Relaxed structures from a DFT study of one Mn atom on free-standing monolayer 1H-WS2 with one S vacancy in the upper face

They can include metastable forms and reference structures, such as a clean host or a free molecule. Learned potentials proposed many of the starting structures, and made any amorphous part.

A slab (MnS53W27, net moment 1 μB), relaxed in r2SCAN+rVV10:
81
Lattice="14.2655 8.2362 0 -14.2655 8.2362 0 0 0 17" pbc="T T F"
Mn 12.578 9.208 6.278
S -14.179 8.186 7.334
S -1.561 2.92 7.403
S 10.953 8.126 7.401
S -4.773 2.755 7.531
S 1.638 2.777 7.481
S -11.079 8.259 7.512
S -1.586 13.665 7.481
S 1.572 13.701 7.513
S -9.514 5.492 7.564
S -6.347 5.5 7.58
S -3.179 5.522 7.564
S 0.028 5.542 7.551
S 3.188 5.508 7.581
S 6.334 5.485 7.588
S -7.925 8.237 7.583
S -4.762 8.237 7.598
S -1.584 8.243 7.588
S 4.75 8.24 7.598
S 7.892 8.227 7.564
S 1.595 8.25 7.594
S -9.492 10.987 7.575
S -6.348 10.964 7.593
S -3.176 10.957 7.581
S 0.003 10.962 7.575
S 3.168 10.98 7.583
S 6.328 10.982 7.58
S -4.787 13.675 7.55
W 12.767 9.099 8.931
W 1.518 0.941 8.99
W -0.059 14.688 8.991
W -3.169 3.646 9.078
W -6.337 3.658 9.125
W 0.052 3.659 9.054
W 3.173 3.655 9.119
W -11.136 6.429 9.081
W -7.94 6.408 9.14
W -4.756 6.401 9.148
W -1.577 6.399 9.129
W 1.597 6.413 9.144
W 7.934 6.401 9.129
W -9.528 9.154 9.124
W 6.343 9.154 9.148
W 9.522 9.156 9.078
W -4.756 11.882 9.144
W -1.58 11.896 9.119
W 1.573 11.91 9.125
W 4.745 11.908 9.14
W -3.144 14.597 9.053
W 4.76 6.408 9.158
W -6.35 9.143 9.162
W -3.17 9.145 9.158
W 0.002 9.151 9.154
W 3.171 9.163 9.162
W -7.925 11.893 9.154
S -1.516 2.631 10.548
S 11.227 8.232 10.548
S 1.54 2.676 10.637
S -11.223 8.259 10.62
S -1.549 13.801 10.637
S 1.5 13.826 10.619
S -4.721 2.724 10.66
S 4.737 2.735 10.701
S -3.153 5.445 10.681
S 0.009 5.447 10.672
S -9.562 5.52 10.68
S -6.348 5.479 10.701
S 3.167 5.472 10.708
S 6.356 5.494 10.713
S -7.962 8.231 10.71
S -4.758 8.224 10.722
S -1.58 8.219 10.713
S 1.587 8.237 10.72
S 4.764 8.243 10.722
S 7.972 8.243 10.681
S -6.34 10.978 10.72
S -3.156 10.993 10.708
S -0.001 11.002 10.701
S 3.155 11.015 10.71
S 6.345 10.993 10.701
S -4.714 13.74 10.672

A slab (MnS53W27, net moment 1 μB), relaxed in r2SCAN+rVV10:
81
Lattice="14.2655 8.2362 0 -14.2655 8.2362 0 0 0 17" pbc="T T F"
Mn 0 1.897 5.994
S -0.001 16.466 7.692
S -1.615 2.749 7.79
S 1.613 2.748 7.791
S -0.001 5.5 7.849
S -11.059 8.236 7.78
S 11.056 8.235 7.779
S -4.767 13.716 7.85
S -1.563 13.721 7.823
S 1.562 13.72 7.822
S 4.765 13.716 7.849
S -6.34 5.494 7.871
S -3.18 5.502 7.862
S 3.178 5.501 7.863
S 6.338 5.493 7.872
S -7.913 8.238 7.865
S -4.751 8.241 7.883
S -1.585 8.241 7.882
S 1.583 8.241 7.882
S 4.748 8.241 7.884
S 7.911 8.237 7.864
S -9.489 10.987 7.855
S -6.334 10.978 7.874
S -3.162 10.982 7.876
S -0.001 10.979 7.877
S 3.16 10.982 7.876
S 6.332 10.978 7.874
S 9.487 10.987 7.853
W -12.686 9.074 9.287
W 12.683 9.077 9.284
W 0.001 14.742 9.342
W -0.001 3.625 9.367
W -3.181 3.651 9.403
W 3.179 3.651 9.405
W -11.11 6.421 9.373
W -7.932 6.408 9.426
W -4.755 6.404 9.439
W -1.586 6.394 9.428
W 1.584 6.394 9.428
W 4.752 6.404 9.439
W 7.929 6.408 9.426
W 11.109 6.422 9.373
W -9.522 9.149 9.406
W 9.519 9.149 9.405
W -6.341 9.152 9.441
W -3.166 9.157 9.447
W -0.001 9.154 9.445
W 3.164 9.157 9.447
W 6.339 9.151 9.441
W -7.921 11.896 9.431
W -4.749 11.901 9.432
W -1.575 11.917 9.427
W 1.573 11.917 9.427
W 4.747 11.901 9.431
W 7.919 11.896 9.43
S -1.553 2.637 10.898
S 1.55 2.636 10.899
S -11.18 8.229 10.936
S 11.178 8.231 10.934
S -1.54 13.828 10.941
S 1.539 13.828 10.941
S 4.741 2.736 10.98
S -0.001 5.432 10.965
S -9.543 5.511 10.971
S -6.349 5.491 10.995
S -3.163 5.462 10.989
S 3.16 5.462 10.99
S 6.347 5.491 10.996
S 9.541 5.512 10.971
S -7.95 8.238 10.989
S -4.755 8.235 11.007
S -1.583 8.223 11.003
S 1.581 8.223 11.003
S 4.753 8.235 11.007
S 7.948 8.238 10.989
S -6.337 10.987 11
S -3.157 11.006 11.001
S -0.001 11.004 11
S 3.156 11.006 11
S 6.335 10.987 10.999
S 9.522 10.973 10.978

A slab (MnS53W27, net moment 3 μB), relaxed in r2SCAN+rVV10:
81
Lattice="14.2655 8.2362 0 -14.2655 8.2362 0 0 0 17" pbc="T T F"
Mn -0.001 1.901 5.991
S -0.001 16.465 7.693
S 1.613 2.747 7.791
S -1.616 2.751 7.788
S -0.001 5.5 7.85
S -11.059 8.235 7.782
S 11.056 8.234 7.781
S -1.564 13.72 7.824
S 1.562 13.719 7.824
S -6.34 5.493 7.873
S -3.181 5.502 7.863
S 3.179 5.501 7.864
S 6.338 5.493 7.874
S -7.913 8.237 7.867
S -4.751 8.241 7.886
S -1.585 8.241 7.884
S 1.584 8.24 7.884
S 4.748 8.24 7.886
S 7.911 8.237 7.866
S -9.489 10.986 7.857
S -6.334 10.977 7.877
S -3.162 10.982 7.878
S -0.001 10.978 7.879
S 3.16 10.981 7.878
S 6.331 10.977 7.876
S 9.487 10.986 7.855
S -4.767 13.715 7.852
S 4.765 13.715 7.851
W -12.687 9.073 9.288
W 12.683 9.079 9.284
W 0.002 14.741 9.343
W -0.002 3.625 9.366
W 3.178 3.65 9.406
W -3.181 3.651 9.404
W -11.111 6.421 9.374
W -7.932 6.408 9.428
W -4.755 6.404 9.441
W -1.586 6.394 9.429
W 1.584 6.393 9.429
W 4.752 6.403 9.441
W 7.929 6.408 9.428
W 11.11 6.422 9.375
W -9.522 9.148 9.408
W 9.52 9.148 9.406
W -6.341 9.151 9.443
W -3.166 9.157 9.449
W -0.001 9.153 9.448
W 3.165 9.156 9.449
W 6.339 9.151 9.443
W -7.922 11.895 9.433
W -4.749 11.901 9.434
W -1.575 11.916 9.429
W 1.573 11.916 9.429
W 4.747 11.9 9.434
W 7.919 11.895 9.432
S -1.553 2.638 10.899
S 1.549 2.636 10.899
S -11.181 8.228 10.937
S 11.179 8.231 10.935
S -1.539 13.828 10.942
S 1.539 13.827 10.943
S 4.74 2.736 10.981
S -0.001 5.431 10.966
S -9.543 5.511 10.973
S -6.349 5.49 10.998
S -3.163 5.461 10.991
S 3.16 5.46 10.992
S 6.347 5.49 10.998
S 9.542 5.511 10.973
S -7.951 8.237 10.991
S -4.755 8.235 11.009
S -1.583 8.223 11.005
S 1.581 8.222 11.005
S 4.754 8.234 11.009
S 7.949 8.238 10.991
S -6.337 10.987 11.002
S -3.157 11.005 11.003
S -0.001 11.003 11.002
S 3.156 11.005 11.003
S 6.335 10.987 11.001
S 9.523 10.972 10.979

A slab (MnS53W27, net moment 1 μB), relaxed in r2SCAN+rVV10:
81
Lattice="14.2655 8.2362 0 -14.2655 8.2362 0 0 0 17" pbc="T T F"
S -0.001 -0.001 6.761
S -1.592 2.772 6.813
S 1.589 2.773 6.812
S -11.069 8.227 6.812
S 11.067 8.227 6.812
S -1.608 13.708 6.812
S 1.605 13.708 6.812
S -4.758 2.746 6.876
S 4.756 2.746 6.875
S -9.494 5.481 6.868
S -6.335 5.49 6.887
S -3.174 5.494 6.881
S -0.001 5.51 6.868
S 3.172 5.494 6.881
S 6.333 5.49 6.886
S 9.492 5.481 6.868
S -7.922 8.237 6.881
S -4.756 8.236 6.894
S -1.589 8.242 6.887
S 1.586 8.242 6.886
S 4.754 8.236 6.894
S 7.92 8.236 6.881
S -6.345 10.976 6.887
S -3.173 10.977 6.881
S -0.001 10.979 6.875
S 3.17 10.977 6.881
S 6.343 10.976 6.886
W -1.572 0.906 8.325
W 1.57 0.907 8.324
W -0.001 14.658 8.325
W -3.161 3.649 8.428
W -0.001 3.649 8.394
W 3.158 3.649 8.428
W -6.337 3.658 8.448
W 6.335 3.658 8.447
W -11.106 6.411 8.394
W -7.927 6.406 8.443
W -1.586 6.405 8.443
W 1.584 6.405 8.443
W 7.924 6.405 8.443
W 11.104 6.411 8.394
W -9.527 9.147 8.428
W 9.524 9.147 8.428
W -0.001 9.156 8.448
W -4.756 11.897 8.443
W -1.582 11.911 8.428
W 1.579 11.911 8.428
W 4.754 11.897 8.443
W -4.753 6.403 8.453
W 4.751 6.403 8.453
W -6.346 9.15 8.453
W 6.343 9.15 8.453
W -3.17 9.156 8.453
W 3.168 9.156 8.453
S -4.74 2.736 9.998
S -1.541 2.679 9.956
S 1.538 2.679 9.956
S 4.738 2.736 9.998
S -9.533 5.503 9.987
S -6.343 5.489 10.012
S -3.16 5.472 10.005
S -0.001 5.466 9.987
S 3.158 5.472 10.005
S 6.341 5.489 10.012
S 9.531 5.503 9.987
S -11.176 8.229 9.956
S -7.948 8.236 10.005
S -4.756 8.236 10.016
S -1.583 8.235 10.012
S 1.581 8.235 10.012
S 4.754 8.236 10.016
S 7.945 8.236 10.005
S 11.174 8.229 9.956
S -6.342 10.984 10.012
S -3.161 11 10.005
S -0.001 11 9.998
S 3.159 11 10.005
S 6.34 10.984 10.012
S -1.552 13.799 9.956
S 1.55 13.799 9.956
Mn 0.002 0 10.239

A slab (MnS53W27, net moment 1 μB), relaxed in r2SCAN+rVV10:
81
Lattice="14.2655 8.2362 0 -14.2655 8.2362 0 0 0 17" pbc="T T F"
S 0.001 0 5.522
Mn 14.256 8.231 7.585
S 11.183 8.244 8.35
S -1.535 13.799 8.35
S -1.56 2.646 8.35
S 1.537 2.646 8.35
S 4.732 2.732 8.357
S -6.356 5.486 8.356
S -3.174 5.459 8.356
S -0.012 5.457 8.356
S 3.15 5.459 8.356
S 6.333 5.485 8.356
S 9.522 5.498 8.355
S -11.206 8.244 8.35
S -7.963 8.235 8.356
S -4.767 8.23 8.358
S -1.596 8.225 8.356
S 1.572 8.225 8.356
S 4.743 8.23 8.358
S 7.939 8.235 8.356
S -6.349 10.978 8.356
S -3.164 10.995 8.356
S -0.012 10.988 8.357
S 3.141 10.995 8.356
S 6.325 10.978 8.356
S 9.51 10.969 8.357
S 4.72 13.734 8.356
S 1.512 13.799 8.35
W 1.432 0.827 9.91
W -3.162 3.619 9.917
W -0.012 3.601 9.911
W 3.139 3.619 9.918
W 6.326 3.653 9.917
W -7.951 6.405 9.916
W -4.762 6.391 9.917
W -1.594 6.384 9.916
W 1.571 6.384 9.916
W 4.739 6.391 9.917
W 7.928 6.405 9.915
W 11.13 6.426 9.91
W -9.562 9.145 9.918
W -6.362 9.145 9.917
W -0.012 9.148 9.917
W 6.339 9.145 9.917
W 9.538 9.145 9.917
W 12.81 9.063 9.91
W -3.177 9.153 9.917
W 3.153 9.153 9.917
W -4.755 11.9 9.915
W -1.577 11.925 9.917
W 1.553 11.925 9.917
W 4.731 11.9 9.916
W 7.916 11.889 9.917
W 3.112 14.662 9.911
W -0.012 14.799 9.91
S -1.553 2.646 11.474
S 1.529 2.646 11.474
S 4.731 2.732 11.478
S -6.357 5.486 11.476
S -3.173 5.46 11.477
S -0.012 5.453 11.472
S 3.149 5.46 11.477
S 6.334 5.486 11.476
S 9.525 5.5 11.471
S -11.21 8.238 11.474
S -7.963 8.234 11.477
S -4.767 8.23 11.475
S -1.596 8.225 11.476
S 1.572 8.225 11.476
S 4.744 8.23 11.475
S 7.94 8.234 11.477
S 11.186 8.238 11.474
S -6.348 10.979 11.476
S -3.165 10.996 11.477
S -0.012 10.989 11.478
S 3.141 10.995 11.477
S 6.325 10.979 11.476
S 9.511 10.968 11.478
S 4.717 13.736 11.472
S -1.538 13.805 11.474
S 1.515 13.805 11.474

A slab (MnS53W27, net moment 1 μB), relaxed in r2SCAN+rVV10:
81
Lattice="14.2655 8.2362 0 -14.2655 8.2362 0 0 0 17" pbc="T T F"
Mn 12.622 7.296 5.991
S 0.003 0.012 7.695
S 1.599 2.738 7.826
S -1.606 2.788 7.783
S -11.103 8.267 7.825
S 11.076 8.267 7.793
S -1.576 13.711 7.793
S 1.602 13.703 7.783
S -4.773 2.771 7.856
S 4.755 2.755 7.88
S -9.497 5.496 7.852
S -6.343 5.508 7.876
S -3.18 5.51 7.867
S 0.002 5.514 7.852
S 3.172 5.491 7.879
S 6.334 5.496 7.885
S 9.501 5.495 7.852
S -4.764 8.248 7.886
S -1.59 8.245 7.874
S 1.59 8.24 7.877
S 4.752 8.237 7.886
S 7.909 8.247 7.865
S -7.932 8.253 7.878
S -6.347 10.989 7.885
S -3.177 10.978 7.865
S 0.004 10.969 7.856
S 3.173 10.978 7.867
S 6.336 10.987 7.874
W 1.497 0.873 9.345
W -1.521 0.958 9.288
W 0.062 14.693 9.288
W -0.009 3.649 9.376
W 3.156 3.649 9.43
W -6.344 3.674 9.433
W -3.165 3.661 9.408
W 6.336 3.668 9.448
W -11.118 6.419 9.375
W -7.935 6.419 9.434
W -4.757 6.415 9.443
W -1.587 6.409 9.428
W 1.583 6.406 9.435
W 7.934 6.421 9.431
W 11.124 6.433 9.37
W -9.536 9.159 9.43
W -6.35 9.161 9.45
W -3.171 9.163 9.441
W 0.001 9.156 9.433
W 3.168 9.16 9.443
W 6.34 9.159 9.442
W 9.512 9.173 9.406
W -4.747 11.912 9.431
W -1.574 11.903 9.406
W 1.58 11.916 9.408
W 4.749 11.909 9.428
W 4.75 6.407 9.45
S -1.54 2.684 10.938
S 1.518 2.664 10.944
S -11.207 8.233 10.944
S 11.203 8.271 10.902
S -1.509 13.819 10.901
S 1.547 13.811 10.938
S -4.743 2.747 10.981
S 4.734 2.743 11.003
S -9.546 5.516 10.973
S -6.349 5.5 11.002
S -3.162 5.478 10.991
S -0.004 5.462 10.974
S 3.154 5.475 11.004
S 6.351 5.503 11.006
S 9.559 5.529 10.968
S -7.955 8.244 11.003
S -4.757 8.246 11.009
S -1.583 8.239 10.998
S 1.58 8.238 11.002
S 4.754 8.245 11.009
S 7.953 8.252 10.992
S -6.333 10.999 11.006
S -3.151 11.013 10.992
S -0.001 11.007 10.981
S 3.155 11.01 10.991
S 6.334 10.997 10.998

A slab (MnS53W27, net moment 3 μB), relaxed in r2SCAN+rVV10:
81
Lattice="14.2655 8.2362 0 -14.2655 8.2362 0 0 0 17" pbc="T T F"
S -1.885 13.513 6.665
S 1.602 2.843 6.931
S 9.39 5.442 6.948
S -1.571 2.715 7.02
S -3.177 5.456 7.048
S -0.01 5.488 7.031
S 3.172 5.531 7.011
S 6.303 5.484 7.014
S -11.016 8.218 7.024
S -4.783 8.179 7.046
S -1.602 8.197 7.023
S 1.584 8.235 7.028
S 7.903 8.242 7.01
S 11.098 8.249 6.958
S 4.748 8.256 7.036
S -6.382 10.929 7.014
S -3.248 10.868 6.97
S 0.019 10.941 6.984
S -9.503 10.971 7.035
S 9.51 10.975 7.044
S -6.351 5.47 7.065
S -7.929 8.217 7.065
S 3.162 10.991 7.057
S 6.327 10.991 7.061
S 1.587 13.711 7.069
S 4.74 13.728 7.079
S 0.073 16.37 7.223
Mn -0.37 14.311 8.054
W -3.225 14.582 8.421
W 1.743 1.05 8.516
W -1.646 11.844 8.46
W -4.791 11.859 8.538
W -3.149 3.622 8.603
W 0.016 3.64 8.574
W 3.185 3.707 8.567
W -7.925 6.394 8.637
W -4.757 6.369 8.623
W -1.593 6.385 8.601
W 1.583 6.408 8.589
W 4.746 6.419 8.591
W 7.893 6.399 8.559
W -6.346 9.127 8.615
W -3.193 9.104 8.587
W -0.02 9.136 8.575
W 6.339 9.148 8.603
W 9.514 9.116 8.565
W 12.681 9.118 8.577
W -9.499 9.154 8.629
W 3.16 9.153 8.605
W -7.93 11.892 8.587
W 1.558 11.891 8.603
W 4.742 11.899 8.635
W 7.927 11.878 8.621
W -11.07 6.42 8.676
W 0.522 15.654 9.627
S -1.545 13.769 9.89
S 1.611 2.777 10.136
S 0.002 5.469 10.147
S 6.338 5.493 10.146
S 11.143 8.143 10.082
S 7.94 8.212 10.144
S -6.339 10.981 10.15
S -3.183 10.977 10.097
S -0.068 10.993 10.1
S -4.749 13.71 10.069
S -1.529 2.661 10.156
S 4.755 2.779 10.157
S -3.155 5.447 10.175
S -9.485 5.484 10.214
S -6.333 5.463 10.194
S 3.169 5.511 10.157
S -7.922 8.234 10.197
S -4.756 8.21 10.176
S -1.593 8.221 10.155
S 1.561 8.236 10.155
S 4.752 8.238 10.165
S -11.139 8.275 10.236
S 9.53 10.929 10.157
S 3.139 10.971 10.177
S 6.339 10.964 10.183
S 1.696 13.686 10.335

A slab (MnS53W27, net moment 3 μB), relaxed in r2SCAN+rVV10:
81
Lattice="14.2655 8.2362 0 -14.2655 8.2362 0 0 0 17" pbc="T T F"
S 1.886 13.515 6.665
S -1.601 2.845 6.931
S -9.39 5.444 6.948
S 1.571 2.717 7.021
S -6.303 5.487 7.015
S -3.172 5.534 7.011
S 0.01 5.491 7.032
S 3.178 5.458 7.049
S -7.903 8.245 7.01
S -1.584 8.238 7.029
S 1.603 8.2 7.023
S 4.783 8.182 7.046
S 11.017 8.22 7.025
S -11.098 8.252 6.959
S -4.747 8.258 7.037
S -0.018 10.944 6.984
S 3.248 10.871 6.97
S 6.382 10.932 7.015
S -9.509 10.978 7.045
S 9.503 10.973 7.035
S 6.351 5.472 7.065
S 7.929 8.22 7.066
S -6.326 10.993 7.061
S -3.161 10.994 7.057
S -4.74 13.731 7.079
S -1.586 13.714 7.069
S -0.073 16.372 7.224
Mn 0.371 14.312 8.055
W 3.225 14.585 8.421
W -1.743 1.053 8.516
W 1.647 11.846 8.46
W 4.791 11.862 8.539
W -0.016 3.643 8.574
W 3.149 3.625 8.603
W -6.335 3.659 8.587
W -3.185 3.71 8.568
W -7.893 6.402 8.56
W -4.745 6.422 8.591
W -1.583 6.411 8.59
W 1.593 6.387 8.601
W 4.757 6.372 8.623
W 7.925 6.396 8.637
W -12.681 9.121 8.578
W -9.514 9.119 8.565
W 0.02 9.138 8.575
W 3.193 9.106 8.587
W 6.347 9.13 8.615
W -6.338 9.15 8.603
W -3.159 9.156 8.606
W 9.5 9.156 8.629
W -7.926 11.88 8.622
W -4.742 11.902 8.636
W -1.557 11.894 8.603
W 11.07 6.423 8.676
W -0.52 15.657 9.627
S 1.546 13.771 9.89
S -1.611 2.78 10.136
S -6.337 5.495 10.146
S -0.002 5.472 10.147
S -11.143 8.146 10.082
S -7.939 8.214 10.144
S 0.069 10.995 10.101
S 3.184 10.979 10.098
S 4.749 13.713 10.069
S 1.529 2.664 10.157
S -4.754 2.782 10.157
S 3.155 5.45 10.176
S -3.169 5.514 10.157
S 6.334 5.465 10.195
S 9.486 5.486 10.215
S -4.751 8.241 10.165
S -1.561 8.239 10.155
S 1.593 8.224 10.155
S 4.757 8.212 10.177
S 7.922 8.236 10.198
S 11.14 8.278 10.236
S -9.53 10.932 10.157
S -6.338 10.966 10.183
S -3.139 10.974 10.177
S 6.34 10.983 10.15
S -1.695 13.689 10.335

A slab (MnS53W27, net moment 1 μB), relaxed in r2SCAN+rVV10:
81
Lattice="14.2655 8.2362 0 -14.2655 8.2362 0 0 0 17" pbc="T T F"
Mn -0.001 14.516 6.279
S -0.002 0.091 7.333
S 1.751 13.65 7.399
S -1.752 13.651 7.4
S -1.614 2.739 7.511
S 1.612 2.739 7.511
S -9.452 5.481 7.549
S 9.45 5.481 7.549
S -11.043 8.258 7.48
S 11.04 8.258 7.48
S -0.001 10.952 7.529
S -6.323 5.485 7.592
S -3.173 5.482 7.581
S -0.001 5.478 7.562
S 3.171 5.482 7.581
S 6.321 5.485 7.592
S -7.903 8.235 7.58
S -4.754 8.222 7.596
S -1.591 8.218 7.579
S 1.589 8.218 7.579
S 4.752 8.222 7.596
S 7.9 8.235 7.58
S -3.195 10.95 7.562
S 3.192 10.949 7.562
S -9.497 10.986 7.574
S -6.349 10.97 7.587
S 6.347 10.97 7.587
S 9.494 10.986 7.574
W -0.001 14.735 8.93
W -12.693 9.07 8.989
W 12.69 9.07 8.99
W -3.165 3.635 9.123
W -0.001 3.606 9.08
W 3.163 3.635 9.123
W -11.071 6.443 9.052
W -7.914 6.404 9.143
W -1.581 6.383 9.139
W 1.579 6.383 9.139
W 7.912 6.404 9.143
W 11.069 6.443 9.052
W -9.514 9.148 9.117
W -3.167 9.144 9.146
W -0.001 9.147 9.124
W 3.165 9.144 9.146
W 9.512 9.148 9.118
W -4.756 11.898 9.128
W -1.575 11.896 9.077
W 1.573 11.896 9.076
W 4.753 11.898 9.128
W -4.744 6.393 9.161
W 4.742 6.393 9.161
W -6.337 9.146 9.157
W 6.334 9.146 9.157
W -7.928 11.89 9.153
W 7.926 11.89 9.153
S -1.523 13.835 10.547
S 1.52 13.835 10.546
S -1.542 2.615 10.618
S 1.54 2.615 10.618
S -11.179 8.222 10.636
S 11.177 8.222 10.636
S -0.001 5.423 10.679
S -9.544 5.512 10.67
S -6.339 5.484 10.719
S -3.149 5.453 10.708
S 3.147 5.453 10.708
S 6.337 5.484 10.719
S 9.542 5.511 10.671
S -7.944 8.235 10.707
S -4.745 8.232 10.721
S -1.573 8.226 10.7
S 1.571 8.226 10.7
S 4.743 8.232 10.721
S 7.941 8.235 10.707
S -9.529 10.962 10.7
S -6.33 10.986 10.711
S -3.141 11.011 10.679
S -0.001 11.014 10.658
S 3.139 11.011 10.679
S 6.327 10.986 10.711
S 9.526 10.962 10.7

A slab (MnS53W27, net moment 3 μB), relaxed in r2SCAN+rVV10:
81
Lattice="14.2655 8.2362 0 -14.2655 8.2362 0 0 0 17" pbc="T T F"
Mn -1.622 15.53 5.991
S 0.023 0.017 7.693
S 1.62 2.739 7.826
S -1.585 2.792 7.781
S -11.081 8.269 7.824
S 11.093 8.269 7.788
S -1.552 13.714 7.794
S 1.622 13.706 7.783
S -4.753 2.774 7.854
S 4.776 2.758 7.879
S -9.476 5.497 7.851
S -6.322 5.511 7.876
S -3.159 5.514 7.867
S 0.023 5.516 7.853
S 3.192 5.493 7.879
S 6.354 5.498 7.884
S 9.521 5.497 7.851
S -1.569 8.247 7.875
S 1.61 8.242 7.878
S 4.771 8.239 7.886
S 7.928 8.249 7.863
S -7.911 8.255 7.878
S -4.743 8.25 7.886
S -6.326 10.991 7.885
S -3.155 10.98 7.866
S 0.025 10.971 7.858
S 3.193 10.98 7.867
S 6.356 10.99 7.873
W -1.506 0.958 9.283
W -12.745 9.105 9.344
W 0.086 14.7 9.291
W 0.011 3.649 9.376
W -6.324 3.676 9.432
W -3.145 3.664 9.406
W 3.176 3.651 9.43
W 6.356 3.67 9.448
W -11.096 6.421 9.374
W -7.914 6.421 9.433
W -4.737 6.417 9.443
W -1.566 6.411 9.429
W 1.603 6.408 9.436
W 4.77 6.41 9.45
W 7.954 6.423 9.429
W 11.144 6.436 9.368
W -9.515 9.161 9.429
W -6.329 9.164 9.45
W -3.151 9.165 9.442
W 0.022 9.159 9.435
W 3.188 9.162 9.444
W 6.36 9.162 9.441
W 9.531 9.175 9.404
W -4.726 11.914 9.43
W -1.553 11.906 9.407
W 1.6 11.919 9.409
W 4.769 11.911 9.428
S -1.522 2.685 10.935
S 1.539 2.663 10.942
S -11.185 8.233 10.945
S 11.221 8.273 10.9
S -1.488 13.824 10.9
S 1.569 13.815 10.939
S -4.723 2.749 10.979
S 4.754 2.745 11.002
S -9.524 5.518 10.973
S -6.329 5.502 11.001
S -3.142 5.48 10.991
S 0.016 5.462 10.974
S 3.174 5.477 11.004
S 6.371 5.505 11.006
S 9.579 5.532 10.967
S -7.934 8.247 11.003
S -4.736 8.249 11.009
S -1.563 8.241 10.999
S 1.601 8.24 11.003
S 4.775 8.247 11.009
S 7.973 8.254 10.991
S -6.312 11.002 11.006
S -3.13 11.016 10.993
S 0.02 11.01 10.983
S 3.175 11.013 10.992
S 6.355 10.999 10.997

A slab (MnS53W27, net moment 3 μB), relaxed in r2SCAN+rVV10:
81
Lattice="14.2655 8.2362 0 -14.2655 8.2362 0 0 0 17" pbc="T T F"
Mn 12.646 9.154 6.018
S -1.598 2.788 7.741
S 0.025 16.421 7.668
S 1.612 2.708 7.787
S -6.344 5.48 7.846
S -3.181 5.493 7.832
S 0.014 5.497 7.818
S 3.183 5.466 7.847
S -11.102 8.234 7.797
S -1.586 8.221 7.844
S 1.598 8.217 7.847
S 7.92 8.213 7.836
S 11.068 8.203 7.755
S 0.006 10.943 7.829
S 3.18 10.948 7.839
S -3.172 10.951 7.839
S 6.34 10.958 7.844
S 9.493 10.975 7.816
S -4.754 13.693 7.829
S -1.578 13.67 7.76
S 1.601 13.667 7.759
S 4.765 13.703 7.826
S 6.345 5.465 7.857
S -7.932 8.223 7.852
S -4.763 8.223 7.858
S 4.762 8.209 7.857
S -9.503 10.961 7.851
S -6.343 10.957 7.858
W -1.506 0.932 9.247
W 0.007 3.626 9.337
W -12.773 9.091 9.311
W -3.119 14.62 9.343
W 0.036 14.641 9.256
W -3.17 3.637 9.369
W 3.162 3.623 9.397
W -7.935 6.389 9.407
W -4.757 6.388 9.412
W -1.581 6.381 9.394
W 1.593 6.382 9.402
W 4.76 6.379 9.42
W 7.945 6.388 9.403
W -9.536 9.13 9.402
W -6.349 9.131 9.423
W -3.167 9.133 9.414
W 0.006 9.128 9.405
W 3.177 9.131 9.415
W 6.351 9.13 9.412
W 9.531 9.144 9.367
W -7.925 11.873 9.421
W -4.745 11.877 9.406
W -1.571 11.881 9.377
W 1.587 11.882 9.381
W 4.753 11.879 9.401
W 7.927 11.88 9.401
W 3.143 14.626 9.35
S 1.52 2.644 10.911
S -1.534 2.663 10.892
S 0.004 5.435 10.938
S -11.214 8.208 10.913
S 11.227 8.241 10.862
S 9.534 10.953 10.946
S -4.699 13.731 10.942
S 4.719 13.723 10.946
S -1.508 13.781 10.89
S 1.542 13.775 10.907
S -3.159 5.449 10.956
S 3.162 5.448 10.972
S -6.346 5.469 10.971
S 6.359 5.474 10.978
S -7.956 8.214 10.976
S -4.754 8.216 10.981
S -1.578 8.207 10.968
S 1.588 8.211 10.972
S 4.766 8.215 10.98
S 7.97 8.224 10.958
S -9.53 10.95 10.973
S -6.332 10.967 10.982
S -3.148 10.98 10.966
S 0.005 10.976 10.953
S 3.162 10.979 10.965
S 6.343 10.967 10.968

A slab (MnS53W27, net moment 3 μB), relaxed in r2SCAN+rVV10:
81
Lattice="14.2655 8.2362 0 -14.2655 8.2362 0 0 0 17" pbc="T T F"
Mn 0.013 14.617 6.023
S 0.025 0.053 7.664
S -11.036 8.255 7.742
S -1.588 2.73 7.794
S -4.75 2.755 7.843
S 1.62 2.782 7.754
S 4.781 2.762 7.819
S -9.485 5.496 7.823
S -3.159 5.483 7.848
S 0.008 5.496 7.828
S 3.184 5.508 7.834
S 6.34 5.503 7.839
S 9.487 5.488 7.809
S -7.895 8.24 7.831
S -1.577 8.23 7.849
S 1.595 8.24 7.847
S 7.925 8.252 7.839
S 11.089 8.266 7.771
S -6.329 10.979 7.837
S -3.165 10.968 7.833
S 0.008 10.966 7.823
S 3.179 10.984 7.838
S -1.609 13.699 7.752
S 1.609 13.723 7.765
S -6.321 5.491 7.852
S -4.739 8.228 7.854
S 4.762 8.249 7.854
S 6.349 10.989 7.852
W -12.668 9.15 9.239
W 0.02 3.626 9.349
W 11.102 6.422 9.332
W -11.099 6.455 9.338
W 12.736 9.063 9.297
W -0.066 14.735 9.268
W -3.148 3.638 9.395
W -6.329 3.663 9.415
W 3.178 3.658 9.372
W 6.352 3.668 9.396
W -7.916 6.415 9.399
W -4.737 6.399 9.419
W -1.571 6.395 9.407
W 1.593 6.402 9.401
W 4.76 6.412 9.41
W 7.932 6.415 9.394
W -9.502 9.161 9.367
W -6.327 9.154 9.408
W -3.157 9.152 9.412
W 0.007 9.155 9.405
W 3.173 9.165 9.412
W 6.349 9.16 9.415
W 9.532 9.154 9.39
W -4.742 11.904 9.389
W -1.569 11.907 9.375
W 1.572 11.915 9.373
W 4.753 11.914 9.4
S -1.518 2.63 10.9
S 1.568 2.658 10.891
S 0.014 5.443 10.945
S -9.543 5.529 10.938
S 9.543 5.512 10.933
S 11.19 8.214 10.913
S -11.169 8.262 10.889
S -9.512 10.979 10.944
S -1.554 13.82 10.894
S 1.512 13.846 10.864
S -4.728 2.734 10.967
S -6.337 5.496 10.976
S -3.143 5.463 10.973
S 3.17 5.472 10.961
S 6.353 5.496 10.965
S -7.937 8.247 10.958
S -4.742 8.238 10.977
S -1.57 8.232 10.972
S 1.589 8.235 10.97
S 4.759 8.245 10.977
S 7.954 8.24 10.965
S -6.325 10.993 10.961
S -3.147 11.007 10.956
S 0.006 11.012 10.952
S 3.152 11.02 10.96
S 6.338 10.997 10.974
